Relaxed point defects in TeSeIn2Ge2 (R3m)

Each is one defect in a periodic cell, named by the atoms that it adds and removes. Nearby atoms may have rearranged, and its site needn't be the most stable one. Unless it was free, the lattice is the bulk crystal's, which may come from another functional.

Ge in place of one Se atom (Ge17In16Se7Te8, charge -1, atomic moments summing to 0.6 μB), loosely relaxed in r2SCAN+rVV10:
48
Lattice="2.0507 -10.6559 0 -10.2536 -3.552 0 0 -4.7359 -12.0081" pbc="T T T"
Ge -4.101 -7.123 -11.651
Ge -6.166 -17.759 -11.581
Ge -8.24 -14.191 -11.576
Ge -4.102 -14.208 -11.589
Ge -0.013 -14.214 -11.619
Ge -6.156 -10.65 -11.615
Ge -2.053 -10.632 -11.616
Ge -0.019 -7.11 -11.629
In -4.125 -14.252 -8.968
In -0.027 -14.261 -8.98
In -6.171 -10.708 -8.993
In -2.049 -10.697 -8.986
In -4.119 -7.181 -9.019
In -8.228 -7.136 -8.952
In -0.022 -7.136 -8.992
In -8.25 -14.255 -8.943
Te -6.17 -15.423 -7.46
Te -8.227 -11.869 -7.48
Te -4.112 -11.877 -7.492
Te -6.164 -8.343 -7.493
Te -2.063 -8.329 -7.493
Te -4.124 -4.82 -7.498
Te -0.029 -4.781 -7.456
Te -0.032 -11.915 -7.425
Ge -2.073 -3.44 -4.498
Se -8.175 -14.086 -4.209
Se -4.165 -14.145 -4.225
Se -6.162 -10.591 -4.215
Se -2.098 -10.553 -4.215
Se -8.148 -7.056 -4.206
Se -4.137 -7.108 -4.225
Se 0.025 -7.087 -4.214
In -3.989 -4.636 -3.167
In -0.14 -4.595 -3.151
In 0.009 -11.861 -3.145
In -8.197 -11.762 -2.98
In -4.11 -11.795 -3.021
In -6.153 -8.243 -2.973
In -2.056 -8.21 -3.018
In -8.218 -4.691 -3.019
Ge -4.115 -4.744 -0.472
Ge -0.014 -4.728 -0.466
Ge -8.218 -11.817 -0.357
Ge -4.121 -11.834 -0.383
Ge -6.174 -8.289 -0.351
Ge -2.066 -8.263 -0.384
Ge -8.225 -4.726 -0.385
Ge -2.067 -1.18 -0.448

Te in place of one In atom (Ge16In15Se8Te9, charge +1), loosely relaxed in r2SCAN+rVV10:
48
Lattice="2.0507 -10.6559 0 -10.2536 -3.552 0 0 -4.7359 -12.0081" pbc="T T T"
Ge 0.07 -14.234 -11.926
Ge -8.177 -14.191 -11.66
Ge -4.133 -14.231 -11.581
Ge -6.154 -10.661 -11.56
Ge -2.05 -10.619 -11.59
Ge -4.114 -7.095 -11.577
Ge -6.11 -17.784 -11.539
Ge 0.047 -7.125 -11.53
Te -1.011 -13.779 -9.442
In -8.092 -14.233 -9.047
In -4.119 -7.215 -8.951
In -4.208 -14.284 -8.907
In -6.179 -10.73 -8.917
In -2.118 -10.586 -8.949
In -8.335 -7.183 -8.905
In -0.049 -7.028 -8.893
Te 0.047 -11.952 -7.617
Te -8.271 -11.932 -7.468
Te -6.201 -8.329 -7.468
Te -0.158 -4.695 -7.498
Te -6.193 -15.463 -7.391
Te -4.087 -11.896 -7.44
Te -2.059 -8.312 -7.397
Te -4.044 -4.828 -7.406
Se -4.104 -14.161 -4.255
Se -6.132 -10.603 -4.267
Se -2.037 -10.618 -4.254
Se -8.205 -7.045 -4.272
Se -4.091 -6.993 -4.295
Se -8.206 -14.181 -4.249
Se 0.011 -7.048 -4.25
Se -2.059 -3.503 -4.221
In -8.183 -11.797 -3.078
In -6.14 -8.219 -3.07
In -2.058 -8.226 -3.09
In -4.095 -11.799 -3.029
In 0.006 -11.8 -3.024
In -8.19 -4.704 -3.011
In -4.116 -4.663 -2.992
In 0.018 -4.678 -3.03
Ge -8.094 -11.816 -0.429
Ge -4.11 -11.84 -0.39
Ge -6.144 -8.255 -0.428
Ge -2.113 -8.251 -0.421
Ge -8.2 -4.733 -0.371
Ge -4.129 -4.719 -0.362
Ge 0 -4.719 -0.392
Ge -2.023 -1.272 -0.384

Te in place of one In atom (Ge16In15Se8Te9, charge -1), loosely relaxed in r2SCAN+rVV10:
48
Lattice="2.0507 -10.6559 0 -10.2536 -3.552 0 0 -4.7359 -12.0081" pbc="T T T"
Ge -4.17 -7.146 -11.704
Ge -4.164 -14.222 -11.64
Ge -6.209 -10.689 -11.551
Ge -6.27 -17.79 -11.529
Ge -8.321 -14.269 -11.458
Ge -2.094 -10.707 -11.548
Ge -0.061 -7.118 -11.534
Te -0.061 -13.665 -9.581
In -3.962 -7.103 -9.111
In -4.026 -14.245 -9.023
In -1.828 -10.904 -8.89
In -6.063 -10.599 -8.939
In -8.405 -7.189 -8.88
In -0.027 -6.971 -8.869
In -8.246 -14.221 -8.765
Te -3.671 -4.551 -7.863
Te -2.055 -8.373 -7.56
Te -6.064 -8.141 -7.585
Te -6.037 -15.426 -7.497
Te -4.053 -11.901 -7.493
Te -8.145 -11.742 -7.498
Te 0.068 -4.814 -7.163
Te 0.101 -11.628 -6.975
Se -6.187 -10.576 -4.263
Se -0.05 -7.075 -4.259
Se -4.27 -7.035 -4.331
Se -2.089 -3.623 -4.26
Se -8.162 -14.15 -4.2
Se -4.121 -14.173 -4.227
Se -2.147 -10.636 -4.237
Se -8.265 -7.055 -4.199
In -0.02 -11.855 -3.167
In -2.194 -8.204 -3.171
In -8.228 -11.763 -3.036
In -4.19 -11.806 -2.997
In -6.233 -8.248 -2.959
In -8.198 -4.7 -2.957
In -4.144 -4.735 -2.996
In -0.036 -4.732 -2.971
Ge -2.22 -8.246 -0.58
Ge -2.103 -1.332 -0.557
Ge -8.29 -11.851 -0.424
Ge -4.225 -11.865 -0.37
Ge -4.164 -4.801 -0.372
Ge -6.28 -8.328 -0.31
Ge -8.268 -4.753 -0.335
Ge -0.069 -4.753 -0.329
Ge -0.176 -9.58 -0.053

Te in place of one In atom (Ge16In15Se8Te9, charge -3), relaxed in r2SCAN+rVV10:
48
Lattice="2.0507 -10.6559 0 -10.2536 -3.552 0 0 -4.7359 -12.0081" pbc="T T T"
Ge -6.16 -10.682 -11.653
Ge -6.167 -17.77 -11.596
Ge -8.15 -14.243 -11.553
Ge -4.1 -14.173 -11.621
Ge 0.013 -14.245 -11.583
Ge -2.084 -10.654 -11.622
Ge -4.098 -7.124 -11.624
Ge -0.003 -7.053 -11.456
In -8.135 -14.246 -8.967
In -4.098 -14.213 -8.998
In -6.132 -10.749 -9.044
In -2.086 -10.65 -9.002
In -8.24 -7.126 -8.957
In -4.077 -7.14 -9.013
In 0.023 -14.276 -8.943
In -0.012 -7.056 -8.842
Te -6.129 -8.376 -7.58
Te -6.117 -15.399 -7.455
Te -8.173 -11.876 -7.469
Te -4.092 -11.867 -7.453
Te -0.01 -11.847 -7.538
Te -4.128 -4.788 -7.482
Te -2.077 -8.32 -7.431
Te 0.015 -4.706 -7.321
Se -7.423 -6.648 -4.914
Se 0.01 -7.376 -4.471
Se -2.383 -3.44 -4.498
Se -8.249 -14.306 -4.206
Se -6.229 -10.664 -4.185
Se -4.292 -14.123 -4.053
Se -2.122 -10.606 -4.136
Se -4.095 -7.136 -4.086
In -0.068 -11.974 -3.091
In -8.319 -11.879 -3.075
In -6.504 -8.236 -3.091
In -1.954 -8.185 -3.052
In -4.169 -4.674 -3.143
In -4.15 -11.787 -2.969
In -8.401 -5.102 -3.042
Te 0.608 -4.314 -2.617
Ge -6.173 -8.301 -0.468
Ge -4.129 -4.738 -0.484
Ge -8.223 -11.851 -0.421
Ge -2.021 -8.284 -0.409
Ge -8.235 -4.745 -0.411
Ge -2.05 -1.21 -0.428
Ge -4.121 -11.815 -0.348
Ge 0.033 -4.691 -0.17

Te in place of one In atom (Ge16In15Se8Te9, charge +2, atomic moments summing to 0.6 μB), loosely relaxed in r2SCAN+rVV10:
48
Lattice="2.0507 -10.6559 0 -10.2536 -3.552 0 0 -4.7359 -12.0081" pbc="T T T"
Ge -0.076 -14.147 -11.893
Ge -6.165 -17.779 -11.588
Ge -8.216 -14.183 -11.621
Ge -4.146 -14.207 -11.64
Ge -6.165 -10.646 -11.577
Ge -2.074 -10.621 -11.627
Ge -4.137 -7.091 -11.605
Ge 0.015 -7.075 -11.57
Te 0.077 -14.319 -8.985
In -8.115 -14.246 -9.002
In -4.166 -14.2 -9.021
In -2.139 -10.708 -9.009
In -4.1 -7.258 -8.987
In -8.185 -7.189 -8.952
In -6.179 -10.713 -8.94
In 0.028 -7.168 -8.937
Te -6.113 -15.476 -7.458
Te 0.007 -11.937 -7.521
Te -2.019 -8.377 -7.456
Te -4.075 -4.777 -7.524
Te -8.207 -11.948 -7.419
Te -4.107 -11.905 -7.437
Te -6.133 -8.344 -7.416
Te 0.193 -4.906 -7.224
Se -8.202 -14.167 -4.255
Se -4.088 -14.166 -4.277
Se -6.145 -10.604 -4.25
Se -2.035 -10.618 -4.257
Se -8.203 -7.051 -4.257
Se -4.112 -7.024 -4.285
Se 0.01 -7.043 -4.22
Se -2.044 -3.491 -4.221
In -2.069 -8.235 -3.096
In -8.186 -11.803 -3.049
In -4.094 -11.808 -3.049
In 0.015 -11.778 -3.017
In -6.145 -8.228 -3.047
In -8.179 -4.688 -3.043
In -4.102 -4.68 -3.02
In 0.015 -4.665 -3.006
Ge -2.167 -8.218 -0.46
Ge -8.183 -11.806 -0.397
Ge -4.137 -11.832 -0.404
Ge -6.183 -8.252 -0.412
Ge -8.206 -4.727 -0.403
Ge -4.14 -4.711 -0.391
Ge -0.021 -4.698 -0.373
Ge -2.066 -1.194 -0.364

Te in place of one In atom (Ge16In15Se8Te9, charge -2, atomic moments summing to 0.6 μB), loosely relaxed in r2SCAN+rVV10:
48
Lattice="2.0507 -10.6559 0 -10.2536 -3.552 0 0 -4.7359 -12.0081" pbc="T T T"
Ge -4.165 -7.13 -11.659
Ge -4.153 -14.213 -11.623
Ge -6.192 -10.682 -11.578
Ge -2.104 -10.7 -11.553
Ge -6.263 -17.776 -11.546
Ge -8.289 -14.257 -11.473
Ge -0.061 -7.116 -11.54
Te 0.019 -13.471 -9.6
In -4.009 -14.301 -8.995
In -6.088 -10.65 -8.965
In -4.028 -7.068 -9.042
In -1.81 -10.995 -8.907
In -8.448 -7.188 -8.896
In -0.05 -6.992 -8.876
In -8.317 -14.332 -8.786
Te -3.823 -4.65 -7.689
Te -2.075 -8.433 -7.616
Te -6.133 -8.217 -7.602
Te -6.075 -15.438 -7.498
Te -4.07 -11.922 -7.514
Te -8.17 -11.805 -7.541
Te 0.016 -4.821 -7.195
Te 0.071 -11.643 -6.891
Se -4.239 -7.021 -4.359
Se -6.138 -10.551 -4.329
Se -0.04 -7.072 -4.265
Se -4.124 -14.159 -4.24
Se -8.156 -14.143 -4.189
Se -2.133 -10.634 -4.229
Se -8.257 -7.052 -4.203
Se -2.071 -3.605 -4.23
In -2.182 -8.201 -3.158
In -0.013 -11.837 -3.116
In -8.171 -11.726 -3.074
In -4.186 -11.793 -2.998
In -6.195 -8.236 -2.99
In -8.19 -4.693 -2.957
In -4.146 -4.726 -3.007
In -0.02 -4.74 -2.959
Ge -2.2 -8.246 -0.567
Ge -8.254 -11.819 -0.472
Ge -2.108 -1.284 -0.502
Ge -4.212 -11.856 -0.37
Ge -4.158 -4.77 -0.383
Ge -6.251 -8.312 -0.34
Ge -0.061 -4.758 -0.322
Ge -8.262 -4.747 -0.337
Ge -0.113 -9.511 -0.034

Te in place of one Ge atom (Ge15In16Se8Te9, charge -2), relaxed in r2SCAN+rVV10:
48
Lattice="2.0507 -10.6559 0 -10.2536 -3.552 0 0 -4.7359 -12.0081" pbc="T T T"
Ge -8.279 -14.172 -11.572
Ge -6.101 -10.654 -11.598
Ge -2.111 -10.552 -11.598
Ge -6.111 -17.777 -11.48
Ge -4.181 -14.175 -11.537
Ge 0.066 -7.099 -11.515
Ge -4.15 -6.994 -11.491
In 0.122 -14.801 -9.27
In -8.249 -14.372 -8.966
In -6.145 -10.769 -8.967
In -1.994 -10.793 -8.996
In -4.018 -14.319 -8.919
In -4.115 -7.141 -8.855
In 0.041 -7.086 -8.874
In -8.251 -7.23 -8.829
Te 0.002 -12.219 -7.694
Te -6.138 -15.452 -7.463
Te -8.182 -12.003 -7.48
Te -4.07 -11.913 -7.473
Te -1.999 -8.413 -7.497
Te -6.147 -8.428 -7.421
Te -4.111 -4.828 -7.328
Te 0.098 -4.874 -7.182
Se -4.077 -6.994 -4.433
Se -2.017 -10.63 -4.251
Se -6.018 -10.538 -4.276
Se 0.101 -7.006 -4.26
Se -2.013 -3.566 -4.281
Se -8.162 -14.162 -4.221
Se -4.067 -14.131 -4.189
Se -8.13 -7.015 -4.171
In 0.025 -11.859 -3.051
In -8.08 -11.743 -3.086
In -4.057 -11.769 -2.961
In -1.932 -8.25 -3.01
In -5.983 -8.164 -2.998
In -4.06 -4.753 -3.007
In -8.158 -4.652 -2.957
In 0.052 -4.655 -2.999
Ge -3.268 -7.581 -0.842
Ge -8.018 -11.723 -0.463
Te -0.21 -9.269 -0.407
Ge -6.232 -8.289 -0.353
Ge -0.05 -4.703 -0.364
Ge -2.044 -1.308 -0.409
Ge -4.132 -11.766 -0.317
Ge -8.172 -4.714 -0.325
Ge -4.122 -4.583 -0.348

Te in place of one Ge atom (Ge15In16Se8Te9, charge -4), relaxed in r2SCAN+rVV10:
48
Lattice="2.0507 -10.6559 0 -10.2536 -3.552 0 0 -4.7359 -12.0081" pbc="T T T"
Ge -8.246 -14.222 -11.686
Ge -6.161 -10.532 -11.66
Ge -6.094 -17.712 -11.61
Ge -4.115 -14.155 -11.611
Ge -2.113 -10.691 -11.648
Ge 0.038 -7.252 -11.638
Ge -4.042 -7.01 -11.445
In -0.595 -14.373 -9.559
In -8.354 -14.404 -9.077
In -4.126 -14.381 -8.973
In -6.259 -10.719 -9.038
In -2.093 -10.68 -9.022
In -8.342 -7.179 -8.994
In -0.135 -7.171 -9.014
In -4.225 -7.127 -8.792
Te -0.323 -4.716 -7.749
Te -0.119 -12.081 -7.628
Te -8.312 -11.986 -7.594
Te -4.178 -11.916 -7.582
Te -6.298 -15.458 -7.493
Te -6.336 -8.419 -7.43
Te -2.125 -8.377 -7.402
Te -4.303 -4.858 -7.201
Se -6.016 -10.484 -4.456
Se -8.217 -14.181 -4.371
Se -0.011 -7.083 -4.266
Se -2.063 -3.587 -4.35
Se -4.15 -14.089 -4.166
Se -2.019 -10.578 -4.212
Se -8.21 -7.032 -4.199
Se -4.095 -6.985 -4.166
In 0.004 -11.869 -3.095
In -8.203 -11.816 -3.061
In -0.016 -4.727 -3.06
In -4.131 -11.668 -2.966
In -6.116 -8.267 -2.977
In -8.271 -4.64 -3
In -4.113 -4.624 -2.953
In -2.047 -8.222 -2.763
Ge -6.859 -11.05 -0.934
Ge -1.999 -1.428 -0.471
Te 1.049 -9.705 -0.384
Ge -0.042 -4.826 -0.429
Ge -8.283 -4.672 -0.373
Ge -3.996 -11.802 -0.317
Ge -6.208 -8.184 -0.316
Ge -4.106 -4.587 -0.297
Ge -1.85 -8.434 -0.068

Te in place of one Ge atom (Ge15In16Se8Te9, charge +1, atomic moments summing to 0.5 μB), relaxed in r2SCAN+rVV10:
48
Lattice="2.0507 -10.6559 0 -10.2536 -3.552 0 0 -4.7359 -12.0081" pbc="T T T"
Ge -6.087 -17.775 -11.645
Ge -8.182 -14.158 -11.619
Ge -4.174 -14.222 -11.606
Te -0.005 -14.213 -11.613
Ge -6.131 -10.67 -11.629
Ge -2.078 -10.59 -11.615
Ge 0.049 -7.158 -11.64
Ge -4.146 -7.139 -11.615
In -8.189 -14.267 -9
In -4.129 -14.252 -8.978
In -6.158 -10.716 -9.007
In -2.085 -10.704 -8.991
In -4.11 -7.172 -8.993
In 0.004 -7.194 -9.018
In -8.169 -7.145 -9.02
In -0.023 -14.273 -8.697
Te -6.168 -15.466 -7.495
Te -8.196 -11.908 -7.513
Te -4.11 -11.895 -7.494
Te -0.007 -11.817 -7.464
Te -6.151 -8.359 -7.51
Te -2.047 -8.333 -7.51
Te 0.081 -4.838 -7.497
Te -4.188 -4.839 -7.439
Se -8.19 -14.159 -4.269
Se -4.101 -14.143 -4.297
Se -6.117 -10.577 -4.347
Se -2.038 -10.601 -4.292
Se 0.009 -7.055 -4.292
Se -8.198 -7.05 -4.299
Se -4.107 -7.039 -4.31
Se -2.043 -3.519 -4.323
In -8.157 -11.769 -3.133
In -4.102 -11.78 -3.084
In 0.01 -11.81 -3.11
In -6.143 -8.237 -3.081
In -2.053 -8.23 -3.119
In -8.174 -4.695 -3.061
In -4.095 -4.677 -3.08
In 0.013 -4.68 -3.08
Ge -4.085 -11.816 -0.451
Ge -7.975 -11.674 -0.514
Ge -2.298 -8.147 -0.49
Ge -2.08 -1.447 -0.491
Ge -6.172 -8.253 -0.448
Ge -0.001 -4.764 -0.447
Ge -8.187 -4.744 -0.43
Ge -4.143 -4.727 -0.446

Te in place of one Ge atom (Ge15In16Se8Te9, charge -1, atomic moments summing to 0.5 μB), relaxed in r2SCAN+rVV10:
48
Lattice="2.0507 -10.6559 0 -10.2536 -3.552 0 0 -4.7359 -12.0081" pbc="T T T"
Ge -8.256 -14.175 -11.573
Ge -6.111 -10.666 -11.605
Ge -2.093 -10.569 -11.595
Ge -6.096 -17.789 -11.529
Ge -4.18 -14.21 -11.549
Ge 0.07 -7.129 -11.537
Ge -4.152 -7.043 -11.527
In 0.095 -14.509 -9.052
In -8.225 -14.349 -8.961
In -6.141 -10.765 -8.975
In -2.028 -10.776 -8.987
In -4.076 -14.314 -8.93
In -8.216 -7.21 -8.889
In -4.109 -7.173 -8.9
In 0.042 -7.162 -8.905
Te -0.005 -12.06 -7.552
Te -8.17 -11.984 -7.469
Te -4.08 -11.927 -7.465
Te -2.016 -8.404 -7.485
Te -6.153 -15.479 -7.445
Te -6.145 -8.414 -7.443
Te -4.098 -4.82 -7.407
Te 0.078 -4.871 -7.3
Se -4.075 -6.996 -4.441
Se -6.048 -10.557 -4.27
Se -2.009 -10.629 -4.251
Se 0.097 -7.014 -4.281
Se -2.007 -3.536 -4.252
Se -8.167 -14.154 -4.221
Se -4.064 -14.14 -4.212
Se -8.141 -7.031 -4.209
In -8.106 -11.749 -3.077
In -4.057 -11.776 -2.989
In 0.031 -11.827 -3.04
In -6 -8.171 -3.028
In -1.953 -8.233 -3.046
In -4.061 -4.751 -3.022
In -8.154 -4.67 -2.986
In 0.06 -4.669 -3.009
Ge -3.211 -7.626 -0.826
Ge -4.121 -11.792 -0.351
Ge -8.024 -11.733 -0.444
Ge -6.21 -8.288 -0.38
Ge -8.174 -4.734 -0.353
Ge -0.035 -4.723 -0.375
Ge -4.123 -4.632 -0.368
Ge -2.041 -1.341 -0.407
Te -0.189 -9.317 -0.067

Te in place of one Ge atom (Ge15In16Se8Te9, charge -3, atomic moments summing to 0.6 μB), loosely relaxed in r2SCAN+rVV10:
48
Lattice="2.0507 -10.6559 0 -10.2536 -3.552 0 0 -4.7359 -12.0081" pbc="T T T"
Ge -8.178 -14.182 -11.658
Ge -6.156 -17.773 -11.6
Ge -4.108 -14.224 -11.613
Ge -2.033 -10.681 -11.621
Ge -6.118 -10.543 -11.64
Ge 0.04 -7.218 -11.637
Ge -4.084 -7.052 -11.451
In -0.672 -14.298 -9.493
In -8.335 -14.375 -9.049
In -4.119 -14.385 -8.967
In -6.256 -10.721 -9.02
In -2.09 -10.658 -8.997
In -8.349 -7.174 -8.979
In -0.144 -7.176 -9.012
In -4.254 -7.146 -8.793
Te -0.368 -4.709 -7.815
Te -8.322 -11.96 -7.577
Te -0.116 -12.032 -7.606
Te -4.169 -11.923 -7.585
Te -6.277 -15.452 -7.485
Te -6.362 -8.418 -7.42
Te -2.136 -8.365 -7.4
Te -4.317 -4.881 -7.192
Se -6.025 -10.512 -4.482
Se -8.209 -14.179 -4.327
Se -0.005 -7.092 -4.254
Se -2.054 -3.565 -4.322
Se -4.138 -14.126 -4.198
Se -2.018 -10.585 -4.22
Se -8.201 -7.052 -4.23
Se -4.085 -7.004 -4.175
In 0.007 -11.861 -3.064
In -8.158 -11.798 -3.09
In -0.001 -4.728 -3.065
In -4.126 -11.708 -3.025
In -6.12 -8.285 -3.013
In -8.247 -4.673 -3.016
In -4.105 -4.638 -2.97
In -2.046 -8.236 -2.802
Ge -6.844 -11.067 -0.92
Ge -4.065 -11.848 -0.379
Ge -6.154 -8.178 -0.354
Ge 0.008 -4.796 -0.437
Ge -8.247 -4.725 -0.389
Ge -2.024 -1.353 -0.433
Te 0.905 -9.556 -0.307
Ge -4.066 -4.626 -0.318
Ge -1.886 -8.422 -0.098

Se in place of one In atom (Ge16In15Se9Te8, charge +1), relaxed in r2SCAN+rVV10:
48
Lattice="2.0507 -10.6559 0 -10.2536 -3.552 0 0 -4.7359 -12.0081" pbc="T T T"
Ge 0.006 -14.365 -11.753
Ge -6.131 -17.803 -11.653
Ge -4.126 -14.245 -11.654
Ge -4.118 -7.184 -11.65
Ge -6.153 -10.703 -11.572
Ge 0.015 -7.163 -11.637
Ge -8.209 -14.252 -11.501
Ge -2.019 -10.699 -11.503
Se -0.033 -14.207 -9.192
In -4.173 -14.139 -9.047
In -4.09 -7.188 -9.039
In -0.056 -7.155 -9.022
In -8.161 -7.03 -9.047
In -6.148 -10.638 -8.946
In -8.257 -14.214 -8.843
In -1.937 -10.725 -8.846
Te -4.003 -4.683 -7.711
Te -0.149 -4.629 -7.697
Te -4.099 -11.852 -7.457
Te -8.235 -11.747 -7.453
Te -2.079 -8.277 -7.452
Te -6.185 -8.238 -7.465
Te -6.09 -15.389 -7.447
Te 0.056 -11.73 -7.168
Se -2.059 -10.619 -4.265
Se -8.246 -7.103 -4.269
Se -8.192 -14.178 -4.232
Se -4.065 -14.221 -4.248
Se -6.185 -10.647 -4.223
Se -4.118 -7.126 -4.207
Se -0.022 -7.085 -4.241
Se -2.053 -3.592 -4.249
In -0.009 -11.856 -3.099
In -4.098 -11.833 -3.066
In -8.237 -11.822 -3.004
In -6.205 -8.277 -3.013
In -2.042 -8.283 -3.003
In -4.084 -4.762 -2.992
In -8.187 -4.733 -3.043
In -0.006 -4.738 -2.99
Ge -2.062 -1.332 -0.476
Ge -8.203 -11.862 -0.353
Ge -4.101 -11.871 -0.438
Ge -6.205 -8.321 -0.378
Ge -2.061 -8.309 -0.353
Ge -8.194 -4.781 -0.405
Ge -4.093 -4.824 -0.361
Ge 0.006 -4.799 -0.357

Se in place of one In atom (Ge16In15Se9Te8, charge -1), loosely relaxed in r2SCAN+rVV10:
48
Lattice="2.0507 -10.6559 0 -10.2536 -3.552 0 0 -4.7359 -12.0081" pbc="T T T"
Ge -0.167 -14.286 -11.958
Ge -4.176 -14.219 -11.654
Ge -4.147 -7.129 -11.672
Ge -6.218 -10.679 -11.557
Ge -0.074 -7.084 -11.553
Ge -6.253 -17.79 -11.502
Ge -8.292 -14.265 -11.495
Ge -2.076 -10.675 -11.495
Se 0.341 -14.615 -9.641
In -4.004 -14.156 -9.063
In -4.008 -7.081 -9.062
In -6.137 -10.64 -8.935
In -0.04 -6.889 -8.89
In -8.243 -14.326 -8.831
In -1.859 -10.773 -8.843
In -8.335 -7.183 -8.836
Te -3.611 -4.505 -7.974
Te -5.959 -15.393 -7.503
Te -4.071 -11.856 -7.485
Te -8.209 -11.843 -7.541
Te -2.036 -8.299 -7.518
Te -6.054 -8.211 -7.532
Te 0.072 -11.867 -7.216
Te 0.166 -4.803 -7.064
Se -8.171 -14.187 -4.281
Se -4.194 -7.081 -4.266
Se -2.087 -3.66 -4.276
Se -4.087 -14.203 -4.203
Se -6.185 -10.62 -4.245
Se -2.128 -10.639 -4.245
Se -8.237 -7.062 -4.179
Se -0.014 -7.103 -4.206
In -0.009 -11.894 -3.205
In -2.121 -8.253 -3.078
In -8.203 -11.85 -3.015
In -4.16 -11.827 -2.991
In -6.205 -8.276 -2.969
In -4.111 -4.762 -2.954
In -8.21 -4.696 -2.972
In -0.022 -4.737 -2.959
Ge -2.114 -1.284 -0.596
Ge -2.205 -8.222 -0.477
Ge -8.276 -11.862 -0.397
Ge -4.206 -11.872 -0.357
Ge -6.272 -8.314 -0.337
Ge -4.152 -4.788 -0.327
Ge -8.273 -4.737 -0.348
Ge -0.06 -4.733 -0.317

Se in place of one In atom (Ge16In15Se9Te8, charge -3), relaxed in r2SCAN+rVV10:
48
Lattice="2.0507 -10.6559 0 -10.2536 -3.552 0 0 -4.7359 -12.0081" pbc="T T T"
Ge -4.108 -14.157 -11.69
Ge -6.137 -10.67 -11.66
Ge -6.15 -17.758 -11.597
Ge -8.186 -14.217 -11.647
Ge 0.021 -14.23 -11.593
Ge -2.051 -10.622 -11.635
Ge -4.082 -7.129 -11.62
Ge 0.001 -7.013 -11.342
In -4.133 -14.202 -9.067
In 0.042 -14.264 -8.958
In -8.153 -14.234 -9.036
In -6.115 -10.752 -9.041
In -2.06 -10.629 -9.014
In -4.072 -7.183 -9.012
In -8.249 -7.148 -8.958
In -0.003 -7.041 -8.743
Te 0.009 -11.83 -7.558
Te -6.138 -8.382 -7.563
Te -4.151 -4.789 -7.575
Te -6.123 -15.397 -7.5
Te -8.141 -11.902 -7.458
Te -4.06 -11.882 -7.481
Te -2.079 -8.329 -7.384
Te 0.001 -4.672 -7.277
Se -7.645 -6.825 -4.782
Se -2.559 -3.375 -4.702
Se 0.063 -7.185 -4.317
Se -8.229 -14.34 -4.194
Se -6.159 -10.702 -4.188
Se -4.013 -7.142 -4.167
Se -2.027 -10.667 -4.072
Se -4.343 -14.236 -4.007
In -6.255 -8.233 -3.171
In -4.14 -4.678 -3.173
In -8.281 -11.909 -3.092
In -1.893 -8.242 -3.058
In 0.082 -12.179 -3.023
In -4.089 -11.867 -2.998
In -8.471 -5.2 -2.946
Se 0.057 -3.972 -2.454
Ge -6.19 -8.275 -0.521
Ge -4.1 -4.732 -0.507
Ge -8.206 -11.857 -0.444
Ge -4.098 -11.822 -0.371
Ge -2.01 -8.258 -0.419
Ge -8.242 -4.745 -0.351
Ge -2.025 -1.209 -0.384
Ge 0.009 -4.582 -0.22

Se in place of one In atom (Ge16In15Se9Te8, charge -2, atomic moments summing to 0.6 μB), loosely relaxed in r2SCAN+rVV10:
48
Lattice="2.0507 -10.6559 0 -10.2536 -3.552 0 0 -4.7359 -12.0081" pbc="T T T"
Ge -0.036 -14.268 -11.913
Ge -4.128 -7.102 -11.657
Ge -4.153 -14.233 -11.59
Ge -6.21 -10.663 -11.572
Ge -0.073 -7.092 -11.559
Ge -6.241 -17.772 -11.516
Ge -8.274 -14.264 -11.534
Ge -2.066 -10.684 -11.51
Se 0.629 -14.655 -9.685
In -4.002 -14.266 -8.976
In -4.059 -7.017 -9.031
In -8.304 -14.342 -8.875
In -1.897 -10.794 -8.859
In -6.179 -10.634 -8.95
In -8.484 -7.187 -8.852
In -0.129 -6.83 -8.903
Te -3.739 -4.569 -7.779
Te -8.272 -11.847 -7.604
Te -6.128 -8.203 -7.575
Te -6.075 -15.407 -7.498
Te -4.123 -11.871 -7.52
Te -2.082 -8.321 -7.545
Te 0.032 -11.885 -7.243
Te 0.154 -4.848 -6.967
Se -8.169 -14.186 -4.307
Se -6.133 -10.585 -4.317
Se -2.111 -10.63 -4.262
Se -2.083 -3.637 -4.271
Se -4.094 -14.196 -4.206
Se -8.217 -7.06 -4.163
Se -4.157 -7.083 -4.246
Se -0.022 -7.116 -4.203
In -0.003 -11.873 -3.188
In -8.147 -11.818 -3.086
In -4.148 -11.808 -3.004
In -6.173 -8.278 -2.964
In -2.105 -8.277 -3.017
In -8.217 -4.681 -2.97
In -4.108 -4.748 -2.957
In -0.019 -4.741 -2.972
Ge -2.093 -1.256 -0.584
Ge -8.22 -11.833 -0.482
Ge -4.188 -11.863 -0.367
Ge -2.151 -8.268 -0.411
Ge -6.235 -8.312 -0.324
Ge -4.137 -4.763 -0.327
Ge -8.278 -4.727 -0.349
Ge -0.05 -4.736 -0.333
